Na2CaH2Cl2 (P4/mmm)

Na2CaH2Cl2 was derived from K2CaH2Br2 (P4/mmm; itself a randomly generated crystal) by replacing Br by Cl, then replacing K by Na.

We optimised the atoms and lattice with plane-wave PBE+D3(BJ) in VASP, keeping the symmetry. We then ran the hybrid HSE06@PBE (GPAW) on the result. For comparison we relaxed it with the machine-learned potential SevenNet-l3i5+D3(BJ).

Computing times, on virtual CPUs of a shared server
Method | k-points | One run
PBE+D3(BJ) (VASP) | 6×6×3 | not given
r2SCAN+D3(BJ) (GPAW) | 6×6×3 | 81 s on 2 CPUs
HSE06@PBE (GPAW) | 3×3×2 | 25 s on 2 CPUs
SevenNet-l3i5+D3(BJ) | n/a | under 1 s on 1 CPU
One run is the wall time to compute the 7-atom cell from scratch, at fixed geometry with those k-points, plus any analysis of its bands, orbitals and charges, which differs between methods.

A machine-learned potential finds that this structure, once disturbed, distorts and gains at least 104 meV per atom.

Property | Method and value
Band gap (eV) | PBE+D3(BJ) gives 2.62, HSE06@PBE gives 3.82
Formation energy (eV/atom) | PBE+D3(BJ) gives −1.165, SevenNet-l3i5+D3(BJ) gives −1.172
Volume per atom (Å³) | PBE+D3(BJ) gives 22.52, SevenNet-l3i5+D3(BJ) gives 23.46
Harmonic-mean electron mass (m_e) | PBE+D3(BJ) gives 0.620
Harmonic-mean hole mass (m_e) | PBE+D3(BJ) gives 1.10
Mean electronic permittivity | PBE+D3(BJ) gives 2.55

In PBE+D3(BJ) the gap is nearly direct; the valence edge is mainly H s; the conduction edge is mainly Ca d and Na s.

At 0 K, PBE+D3(BJ) finds it unstable against strain.

The crystal is tetragonal, P4/mmm (No. 123), with a = 4.141 Å, c = 9.195 Å. Its sites are H 2e (0, 1/2, 1/2); Na 2h (1/2, 1/2, 0.264); Ca 1b (0, 0, 1/2); Cl 2g (0, 0, 0.205). Na has 4 Cl at 2.98 Å; Ca has 2 Cl at 2.72 and 4 H at 2.07 Å.